Relaxed surfaces of AgSbO3 (R-3c)

Miller indices refer to the conventional cell with roughly a = 5.4 Å, c = 13.8 Å. A slab's termination, or an adsorbate's site, needn't be the most stable one. Unless it was free, the lattice is the bulk crystal's, which may come from another functional.

A (11-26) slab (12 Ag, 36 O and 12 Sb atoms), relaxed in r2SCAN:
60
Lattice="7.8084 0 0 -3.892 8.7191 0 0 0 24.8891" pbc="T T F"
Ag 5.998 2.609 7.38
O 6.09 0.358 7.574
O 3.645 6.798 7.704
O 4.465 4.119 7.967
Sb 3.976 0.002 8.12
Ag -2.36 5.902 8.123
Ag 1.649 5.902 8.181
O -2 8.073 8.185
O -0.456 4.768 8.277
Sb 3.921 8.655 8.354
O 0.311 1.888 8.566
O 3.663 1.661 9.14
O 1.979 3.953 9.521
O 0.466 7.546 9.653
Sb 0.025 3.561 9.8
Sb 3.931 3.561 9.798
O 5.892 3.114 10.101
O 3.574 8.232 10.177
O 4.223 5.422 10.412
Ag 2.03 0.891 10.672
Ag 5.835 0.949 10.744
O -0.142 5.095 11.067
O 0.406 2.345 11.381
O -1.885 7.367 11.355
Sb 0.066 6.981 11.574
Sb 3.989 6.952 11.628
O 3.554 2.923 11.652
O 2.027 6.655 11.84
O 4.123 0.192 12.066
Ag 1.984 4.403 12.435
Ag -1.862 4.365 12.454
O 3.807 8.576 12.823
O 5.903 2.113 13.049
O 4.377 5.845 13.237
Sb 0.056 1.787 13.315
Sb 3.941 1.816 13.262
O 2.007 1.401 13.534
O -0.284 6.423 13.508
O 0.264 3.674 13.822
Ag 2.095 7.819 14.145
Ag -1.908 7.877 14.217
O 3.708 3.346 14.477
O 4.356 0.537 14.712
O 2.038 5.655 14.788
Sb 0.097 5.207 15.089
Sb 4 5.208 15.091
O -0.344 1.223 15.236
O -1.857 4.815 15.368
O 4.267 7.108 15.749
O -0.189 6.88 16.323
Sb 4.01 0.113 16.535
O 0.578 4 16.612
O 2.122 0.695 16.704
Ag 6.281 2.866 16.708
Sb 0.038 0.047 16.769
Ag 2.482 2.866 16.766
O 3.466 4.649 16.922
O 4.285 1.97 17.185
O 1.84 8.41 17.315
Ag 1.932 6.159 17.509

A (11-26) slab (12 Ag, 36 O and 12 Sb atoms), relaxed in r2SCAN with the first 23 atoms held:
60
Lattice="7.8084 0 0 -3.892 8.7191 0 0 0 24.6168" pbc="T T F"
O 4.262 5.388 10.424
Ag 2.001 0.893 10.696
Ag 5.905 0.893 10.696
O -0.248 5.117 10.969
O 0.358 2.367 11.434
O -1.891 7.405 11.434
Sb 0.061 6.998 11.57
Sb 3.965 6.998 11.57
O 3.656 2.91 11.707
O 2.013 6.591 11.707
O 4.262 0.16 12.172
Ag -1.891 4.384 12.445
Ag 2.013 4.384 12.445
O 3.668 8.608 12.717
O 5.917 2.177 13.182
O 4.274 5.858 13.182
Sb 0.061 1.77 13.319
Sb 3.965 1.77 13.319
O 2.013 1.363 13.455
O -0.236 6.401 13.455
O 0.37 3.651 13.92
Ag -1.879 7.875 14.193
Ag 2.025 7.875 14.193
Ag 5.999 2.759 7.311
Ag 2.138 3.049 7.385
O 6.07 0.529 7.587
O 3.526 6.837 7.588
O 4.168 3.996 7.943
O -2.02 8.206 7.914
Ag -2.356 5.832 8.007
Sb 3.934 0.004 8.105
Ag 1.625 5.876 8.09
O -0.316 4.632 8.191
Sb 3.905 8.643 8.216
O 0.445 1.902 8.53
O 3.576 1.629 9.18
O 0.399 7.564 9.645
O 1.982 3.942 9.688
Sb 0.022 3.553 9.822
Sb 3.953 3.539 9.861
O 5.899 3.042 9.962
O 3.675 8.241 10.072
O 3.646 3.356 14.432
O 4.283 0.54 14.782
O 2.03 5.714 14.793
Sb 3.981 5.212 15.082
O -0.312 1.158 15.221
Sb 0.134 5.232 15.15
O -1.838 4.782 15.255
O 4.313 7.104 15.669
O -0.317 6.921 16.224
Sb 4.01 0.095 16.621
Ag 6.294 2.898 16.641
O 0.539 3.92 16.607
O 2.144 0.729 16.847
Ag 2.519 2.895 16.809
Sb 3.901 8.684 16.773
O 3.532 4.623 16.874
O 4.336 1.996 17.186
O 1.9 8.411 17.197

A (0001) slab (12 Ag, 36 O and 12 Sb atoms), relaxed in r2SCAN:
60
Lattice="5.5128 0 0 0 9.5484 0 0 0 27.9668" pbc="T T F"
Sb 5.452 0.019 7.402
Ag 0.057 3.395 8.127
O 1.221 6.112 8.133
Ag 2.606 7.765 8.132
O 1.649 0.432 8.283
O 4.326 1.349 8.285
O 2.222 3.192 8.504
O 4.252 5.151 8.522
O 4.803 8.088 8.523
Sb 2.747 1.608 9.521
Sb 5.435 6.411 9.484
Ag 2.659 4.866 9.68
O 3.155 9.477 10.53
O 3.957 2.766 10.621
O 0.654 4.777 10.57
O 3.752 6.594 10.617
O 1.071 7.558 10.64
Ag 5.458 0.043 10.67
O 1.182 1.934 10.724
Sb 0.025 3.206 11.732
Sb 2.699 7.939 11.744
O 4.354 4.392 12.807
O 4.346 8.398 12.78
Ag 2.777 1.611 12.851
O 5.088 1.632 12.928
O 1.587 3.609 12.895
O 2.276 6.4 12.918
Ag 5.487 6.367 12.859
O 1.596 9.167 12.856
Sb 0 0 13.983
Sb 2.756 4.774 13.983
O 3.237 3.148 15.049
O 0.424 7.916 15.039
O 3.917 0.381 15.111
Ag 0.026 3.182 15.107
O 3.926 5.939 15.072
Ag 2.735 7.937 15.116
O 1.167 1.151 15.187
O 1.159 5.157 15.16
Sb 2.813 1.61 16.223
Sb 5.488 6.342 16.235
O 4.331 7.615 17.243
O 4.442 1.99 17.326
O 1.761 2.954 17.35
O 1.556 6.782 17.346
Ag 0.055 9.505 17.297
O 2.357 0.072 17.437
O 4.859 4.771 17.397
Ag 2.854 4.682 18.287
Sb 2.766 7.94 18.446
Sb 0.078 3.137 18.483
O 0.71 1.46 19.444
O 1.261 4.398 19.445
O 3.291 6.356 19.463
O 1.187 8.199 19.681
O 3.864 9.116 19.684
Ag 2.906 1.783 19.834
O 4.291 3.436 19.834
Ag 5.456 6.153 19.84
Sb 0.06 9.529 20.565

A (01-15) slab (20 Ag, 60 O and 20 Sb atoms), relaxed in r2SCAN:
100
Lattice="5.5128 0 0 0 18.3046 0 0 0 26.1949" pbc="T T F"
O 5.459 0.599 6.883
O 2.613 9.666 6.925
Ag 5.456 5.461 7.178
O 3.164 5.207 7.298
Ag 2.743 7.459 7.625
O 1.104 3.463 7.962
O 3.946 12.537 7.988
Sb 2.752 11.046 8.148
Ag 5.417 16.882 8.082
Sb 5.508 1.927 8.159
O 0.946 11.767 8.323
Ag 2.846 0.434 8.432
O 3.706 2.556 8.412
O 5.055 7.459 8.353
O 2.217 16.665 8.399
Ag 0.081 9.58 8.473
Sb 2.739 4.336 8.947
Sb 5.409 13.329 9.145
O 4.405 14.997 9.198
O 1.556 5.838 9.417
O 1.6 14.177 9.575
O 0.576 0.921 9.685
O 3.334 10.154 9.718
O 4.342 5.087 9.869
Sb 5.459 6.776 10.122
Sb 2.698 15.899 10.079
O 1.129 8.388 10.44
O 3.952 17.443 10.447
O 2.26 3.337 10.645
Ag 5.483 3.401 10.808
O 4.961 12.473 10.789
Ag 2.639 12.591 10.88
O 3.88 7.678 10.967
O 1.146 16.759 11.03
Sb 5.476 0.021 11.35
Sb 2.677 9.193 11.355
O 4.31 1.612 11.737
O 1.503 10.793 11.69
O 3.137 14.934 11.808
Ag 2.714 5.875 11.869
O 0.418 5.966 11.906
Ag 5.452 15.02 11.947
O 1.51 0.978 12.219
O 4.201 10.144 12.245
Sb 2.701 2.537 12.453
Sb 5.449 11.634 12.567
O 3.875 4.109 12.872
O 1.102 13.242 12.954
O 2.18 8.379 13.097
Ag 5.414 8.379 13.097
Ag 2.708 17.532 13.097
O 4.97 17.532 13.097
O 1.102 3.517 13.241
O 3.875 12.65 13.323
Sb 5.449 5.125 13.628
Sb 2.701 14.222 13.742
O 4.201 6.614 13.95
O 1.51 15.781 13.975
Ag 5.452 1.739 14.248
O 0.418 10.793 14.289
Ag 2.714 10.884 14.326
O 3.137 1.825 14.386
O 1.503 5.966 14.505
O 4.31 15.146 14.458
Sb 2.677 7.566 14.84
Sb 5.476 16.738 14.845
O 1.146 -0.001 15.165
O 3.88 9.081 15.228
Ag 2.639 4.167 15.315
O 4.961 4.285 15.406
Ag 5.483 13.358 15.387
O 2.26 13.422 15.549
O 3.952 17.62 15.748
O 1.129 8.371 15.755
Sb 2.698 0.86 16.116
Sb 5.459 9.983 16.073
O 4.342 11.671 16.326
O 3.334 6.605 16.477
O 0.576 15.838 16.51
O 1.6 2.581 16.62
O 1.556 10.921 16.777
O 4.405 1.762 16.997
Sb 5.409 3.429 17.05
Sb 2.739 12.423 17.248
Ag 0.081 7.178 17.721
O 2.217 0.093 17.795
O 5.055 9.3 17.842
O 3.706 14.203 17.783
Ag 2.846 16.325 17.763
O 0.946 4.991 17.871
Sb 2.752 5.713 18.047
Sb 5.508 14.832 18.035
Ag 5.417 18.181 18.112
O 3.946 4.221 18.207
O 1.104 13.296 18.233
Ag 2.743 9.3 18.569
O 3.164 11.552 18.897
Ag 5.456 11.298 19.017
O 2.613 7.092 19.27
O 5.459 16.159 19.312

A (11-23) slab (20 Ag, 60 O and 20 Sb atoms), relaxed in r2SCAN:
100
Lattice="9.5484 0 0 -3.1828 10.5921 0 0 0 26.1682" pbc="T T F"
Sb -3.042 10.583 7.341
Ag 3.308 9.303 7.749
Ag 4.786 4.276 7.758
O 0.353 1.871 7.887
O -0.982 7.31 7.921
O 6.029 2.11 8.035
O 4.383 7.112 8.026
O 0.061 4.365 8.128
O -1.364 10.056 8.147
Ag 6.47 7.131 8.225
Ag 7.903 3.123 8.27
O 3.197 2.234 8.45
O 1.703 7.622 8.529
Sb 1.605 3.327 8.624
O 2.752 4.936 8.643
Sb 0.063 8.73 8.607
O 1.297 10.287 8.558
O 5.212 10.178 8.743
O 6.803 4.894 8.78
Sb 4.885 1.479 9.489
Sb 3.224 6.717 9.538
Ag -0.103 5.842 9.807
Ag 1.594 0.489 10.231
O 3.678 8.471 10.432
O 6.377 0.598 10.483
O 1.249 3.186 10.492
O 5.231 3.171 10.497
O -0.34 8.633 10.48
O 4.726 5.871 10.559
Sb 6.379 4.785 10.742
Sb 4.815 10.074 10.718
O 8.031 3.667 10.898
O 6.459 8.972 10.876
O 3.631 1.033 11.055
O 9.104 1.103 11.069
O 1.933 6.326 11.052
O 7.532 6.406 11.05
Ag 3.235 3.848 11.385
Ag 1.692 9.167 11.363
Sb -0.059 2.855 11.945
Sb -1.63 8.146 11.922
Ag 6.335 1.875 12.457
Ag 4.738 7.188 12.472
O 6.024 4.687 12.713
O 4.433 9.983 12.689
O 0.477 4.603 12.768
O -1.12 9.909 12.756
O 1.523 2.019 12.879
O -0.062 7.324 12.873
Sb 3.183 0.938 13.084
Sb 1.591 6.234 13.084
O 3.245 5.145 13.295
O 1.66 10.45 13.289
O 4.303 2.56 13.412
O 2.705 7.866 13.4
O 8.298 2.486 13.479
O 6.707 7.782 13.455
Ag 0.03 0.002 13.711
Ag -1.555 5.281 13.696
Sb 4.813 4.323 14.246
Sb 3.242 9.613 14.223
Ag 1.49 3.302 14.805
Ag -0.053 8.621 14.783
O 2.735 0.844 15.113
O 6.81 0.774 15.099
O 1.249 6.143 15.116
O 5.199 6.063 15.118
O 6.272 3.497 15.292
O 4.7 8.802 15.271
Sb 7.916 2.395 15.45
Sb 6.352 7.684 15.426
O -1.543 6.598 15.609
O -0.012 1.279 15.685
O 3.523 3.836 15.688
O -0.495 3.998 15.736
O -2.049 9.298 15.671
O 1.933 9.283 15.676
Ag 4.771 1.388 15.938
Ag 3.286 6.627 16.361
Sb -0.042 5.752 16.63
Sb 1.481 0.398 16.679
O 7.519 2.291 17.425
O 5.928 7.575 17.388
O 0.431 7.533 17.525
Sb 1.578 9.142 17.544
O 1.885 2.182 17.61
Sb 3.119 3.739 17.561
O 1.48 4.847 17.639
O -0.015 10.235 17.718
Ag 6.261 5.338 17.943
Ag 4.828 9.346 17.898
O 4.546 2.413 18.022
O 3.121 8.104 18.04
O -1.2 5.357 18.142
O -2.846 10.359 18.134
O 4.165 5.159 18.247
O 6.013 0.006 18.281
Ag -0.125 3.166 18.42
Ag -1.603 8.193 18.411
Sb 6.225 1.886 18.827

A (10-17) slab (24 Ag, 72 O and 24 Sb atoms), relaxed in r2SCAN:
120
Lattice="5.5128 0 0 0 24.0454 0 0 0 25.1747" pbc="T T F"
O 2.235 0.32 6.531
Ag 0.604 1.794 7.082
O 1.372 19.47 7.3
O 4.112 7.493 7.376
Ag 5.47 21.123 7.695
Sb 5.503 11.307 7.782
Ag 2.789 9.242 7.89
Ag 0.141 17.565 7.925
O 3.226 21.508 7.866
O 4.531 3.065 8.029
Ag 2.875 5.637 7.994
Sb 2.644 23.333 8.009
O 0.509 9.425 8.102
O 1.552 15.198 8.076
O 1.573 3.933 8.239
O 4.305 15.892 8.243
O 3.787 11.283 8.748
Sb 2.606 19.597 8.733
Sb 5.388 7.593 8.78
O 0.94 23.189 8.868
Ag 2.795 2.283 9.04
Ag 5.457 14.268 8.971
O 3.926 0.22 9.105
O 1.101 12.228 9.144
O 5.034 5.717 9.157
O 2.307 17.741 9.16
Sb 2.766 15.806 9.444
Sb 0.064 3.834 9.486
O 1.647 7.512 9.63
O 4.378 19.66 9.557
O 3.416 13.873 9.82
O 0.667 1.843 9.89
O 1.528 20.431 10.099
O 4.316 8.362 10.178
Sb 2.775 12.053 10.326
Sb 0.007 0.043 10.419
O 3.974 3.685 10.7
O 2.292 10.121 10.729
O 1.194 15.686 10.704
O 4.99 22.17 10.819
Ag 0.015 10.188 10.852
Ag 2.751 22.177 10.904
O 1.174 4.454 11.001
O 3.877 16.439 10.986
Sb 5.407 20.245 11.236
Sb 2.663 8.204 11.255
O 4.351 11.963 11.534
O 0.368 18.358 11.636
O 1.596 23.957 11.584
O 3.151 6.332 11.71
Ag 2.695 18.277 11.705
O 4.319 0.661 11.833
Ag 5.469 6.245 11.774
O 1.61 12.676 11.808
Sb 2.775 4.386 12.141
Sb 5.499 16.395 12.089
O 1.009 8.205 12.354
O 3.768 20.211 12.377
Ag 0 2.529 12.605
O 2.295 2.526 12.579
Ag 2.756 14.542 12.57
O 5.052 14.545 12.596
O 3.765 8.865 12.821
O 1.012 20.905 12.798
Sb 0.019 12.685 13.033
Sb 2.743 0.675 13.086
O 1.563 16.409 13.342
O 4.366 4.394 13.367
Ag 2.713 10.825 13.4
O 0.395 10.739 13.465
O 3.124 22.757 13.539
Ag 5.451 22.839 13.469
O 1.595 5.107 13.641
O 4.352 17.159 13.591
Sb 5.419 8.866 13.919
Sb 2.65 20.871 13.938
O 1.121 0.631 14.188
O 3.93 12.616 14.174
Ag 2.772 6.882 14.323
Ag 5.508 18.938 14.271
O 5.048 6.949 14.446
O 2.233 18.946 14.355
O 3.95 1.384 14.471
O 1.217 13.386 14.475
Sb 0.019 5.018 14.849
Sb 2.764 17.027 14.756
O 1.56 8.708 14.996
O 4.285 20.685 15.075
O 3.423 15.227 15.285
O 0.66 3.198 15.355
O 4.403 9.558 15.545
O 1.622 21.455 15.617
Sb 0.01 1.264 15.731
Sb 2.821 13.237 15.688
O 3.857 4.842 16.03
O 2.278 11.353 16.017
O 5.063 23.375 16.015
Ag 0.038 14.787 16.135
O 1.169 16.85 16.07
Ag 2.701 2.802 16.203
O 3.696 17.926 16.307
O 1.031 5.787 16.427
Sb 2.632 9.478 16.394
Sb 5.362 21.519 16.441
O 1.549 1.179 16.932
O 4.33 13.137 16.935
O 4.309 1.873 17.098
O 3.265 7.645 17.073
O 1.774 14.006 17.145
Ag 0.119 11.434 17.181
Sb 5.4 17.782 17.166
Ag 2.898 23.551 17.249
Ag 0.032 7.829 17.285
O 0.469 19.607 17.309
Sb 2.746 5.764 17.392
Ag 2.713 19.993 17.48
O 1.355 9.577 17.799
O 4.128 21.646 17.874
Ag 3.36 15.276 18.093
O 4.991 16.75 18.644

A (01-15) slab (40 Ag, 120 O and 40 Sb atoms), relaxed in r2SCAN:
200
Lattice="11.0255 0 0 5.5128 18.3046 0 0 0 26.1949" pbc="T T F"
O 12.652 8.662 6.815
O 5.937 17.555 6.805
O 8.676 8.587 6.854
O 10.819 17.727 6.905
Ag 11.185 12.947 7.137
Ag 5.527 12.967 7.161
O 13.435 13.195 7.232
Ag 10.569 9.498 7.328
O 7.833 12.954 7.302
Ag 2.16 0.331 7.455
Ag 8.115 10.739 7.603
O 7.106 5.916 7.831
O 4.198 7.037 7.833
Ag 13.903 10.831 7.82
O 9.904 14.775 7.95
O 15.397 14.965 7.91
Sb 2.359 7.415 7.983
Ag 5.66 1.395 8.129
O 12.628 5.64 8.081
Sb 8.406 7.211 8.126
Ag 5.097 8.932 8.069
Ag 10.865 1.522 8.16
Sb 5.666 16.33 8.186
Sb 10.9 16.385 8.166
O 10.166 6.438 8.28
O 5.914 10.857 8.282
O 11.65 10.981 8.315
O 8.679 1.549 8.389
O 3.395 1.68 8.388
O 7.391 15.603 8.422
O 12.717 15.762 8.404
Ag 13.629 17.784 8.582
Sb 5.497 4.855 8.891
Sb 8.287 13.88 8.932
Sb 13.782 14.011 8.912
Sb 11.116 4.918 9.147
O 1.061 3.235 9.221
O 6.648 3.244 9.256
O 3.979 12.507 9.349
O 9.486 12.408 9.38
O 7.759 8.316 9.528
O 9.406 4.06 9.551
O 15.987 17.447 9.571
O 13.092 8.192 9.687
O 10.371 17.316 9.73
O 3.885 3.958 9.865
O 6.67 13.163 9.85
O 12.218 13.202 9.852
Sb 2.788 2.342 10.103
Sb 8.254 2.375 10.081
Sb 5.539 11.499 10.099
Sb 11.084 11.498 10.106
O 1.553 0.809 10.404
O 4.315 9.944 10.387
O 9.923 9.92 10.407
O 7.051 0.782 10.483
O 5.964 5.778 10.621
O 14.27 14.988 10.605
O 8.765 14.851 10.669
Ag 2.879 5.714 10.75
Ag 8.26 5.693 10.753
O 11.583 5.76 10.789
Ag 5.526 14.867 10.77
Ag 11.043 14.852 10.797
O 7.122 10.611 10.914
O 9.848 1.503 10.968
O 12.637 10.633 10.984
O 4.316 1.451 11.068
Sb 2.784 9.077 11.294
Sb 8.351 9.086 11.253
Sb 5.544 18.262 11.311
Sb 11.019 18.223 11.362
O 3.963 7.503 11.622
O 9.493 7.463 11.586
O 6.69 16.644 11.693
O 12.19 16.631 11.732
O 7.847 3.311 11.819
Ag 8.3 12.382 11.848
Ag 13.804 12.418 11.841
O 2.272 3.198 11.907
Ag 5.52 3.274 11.871
Ag 11.02 3.255 11.912
O 5.056 12.33 11.87
O 10.605 12.339 11.875
O 6.808 8.105 12.102
O 15.009 17.29 12.144
O 12.321 8.121 12.242
O 9.489 17.266 12.266
Sb 5.541 6.609 12.413
Sb 8.302 15.711 12.422
Sb 13.812 15.745 12.44
Sb 11.055 6.628 12.505
O 7.117 14.157 12.845
O 4.346 5.032 12.908
O 9.856 5.043 12.856
O 12.667 14.153 12.887
Ag 5.59 9.848 13.011
O 3.305 9.904 13.043
O 8.809 9.887 13.021
Ag 11.095 9.897 13.05
O 0.51 0.737 13.066
Ag 2.783 0.747 13.099
O 6.034 0.705 13.112
Ag 8.296 0.742 13.051
O 7.088 5.598 13.228
O 15.406 14.752 13.217
O 12.598 5.607 13.331
O 9.901 14.752 13.265
Sb 5.548 13.14 13.598
Sb 11.068 13.143 13.605
Sb 2.763 4.03 13.687
Sb 8.287 4.062 13.689
O 9.493 2.509 13.917
O 6.778 11.634 13.885
O 3.99 2.497 14.021
O 12.294 11.645 13.985
Ag 8.256 7.385 14.19
O 5.084 7.468 14.181
O 10.561 7.479 14.218
Ag 5.538 16.547 14.184
Ag 2.794 7.373 14.265
Ag 11.059 16.528 14.257
O 13.37 16.46 14.341
O 9.481 12.302 14.444
O 7.839 16.418 14.374
O 1.184 3.12 14.511
O 6.703 3.128 14.483
O 3.973 12.309 14.487
Sb 5.544 1.533 14.837
Sb 11.01 1.555 14.805
Sb 8.31 10.696 14.77
Sb 13.853 10.686 14.798
O 15.353 18.279 15.107
O 7.132 9.168 15.156
O 12.659 9.173 15.214
O 9.854 18.27 15.192
Ag 5.503 4.927 15.309
Ag 11.026 4.922 15.327
Ag 8.372 14.098 15.285
Ag 13.868 14.086 15.31
O 8.756 4.935 15.437
O 11.566 13.922 15.413
O 6.045 13.96 15.37
O 3.233 4.813 15.519
O 9.897 9.911 15.641
O 1.513 0.637 15.68
O 4.363 9.863 15.689
O 7.046 0.62 15.752
Sb 5.536 8.289 15.98
Sb 11.042 8.283 15.989
Sb 8.265 17.414 16.063
Sb 13.829 17.43 16.074
O 6.647 6.618 16.249
O 12.172 6.616 16.288
O 7.673 11.632 16.408
O 10.364 2.371 16.483
O 13.261 11.565 16.547
O 14.95 15.712 16.458
O 4.961 2.315 16.594
O 9.401 15.714 16.612
O 9.419 7.408 16.685
O 3.951 7.3 16.755
Sb 11.086 14.826 17.019
Sb 5.616 14.883 16.975
O 6.581 16.546 16.978
O 12.132 16.462 16.956
Sb 2.732 5.782 17.193
Sb 8.268 5.905 17.158
Ag 10.941 11.156 17.48
Ag 2.604 1.996 17.555
O 1.694 4.026 17.696
O 7.373 4.187 17.674
O 6.001 8.923 17.778
O 11.386 9.002 17.771
O 10.016 13.275 17.819
O 14.399 18.066 17.791
O 8.647 18.198 17.771
Sb 13.883 12.715 17.936
Sb 10.899 3.435 17.967
Sb 5.647 3.481 17.95
Sb 8.207 12.539 17.966
O 4.592 13.542 17.983
Ag 10.857 18.231 17.955
Ag 0.125 0.188 18.089
O 9.905 5.047 18.123
O 7.116 14.099 18.082
O 4.359 4.861 18.214
O 12.505 14.012 18.206
Ag 13.595 8.826 18.287
Ag 8.244 9.016 18.53
Ag 4.753 10.346 18.603
Ag 7.635 1.15 18.694
O 7.864 6.81 18.811
O 2.296 6.58 18.868
Ag 5.562 6.854 18.915
Ag 11.049 6.981 18.962
O 8.268 11.203 19.239
O 10.825 2.169 19.304
O 14.151 11.51 19.332
O 5.936 2.284 19.35
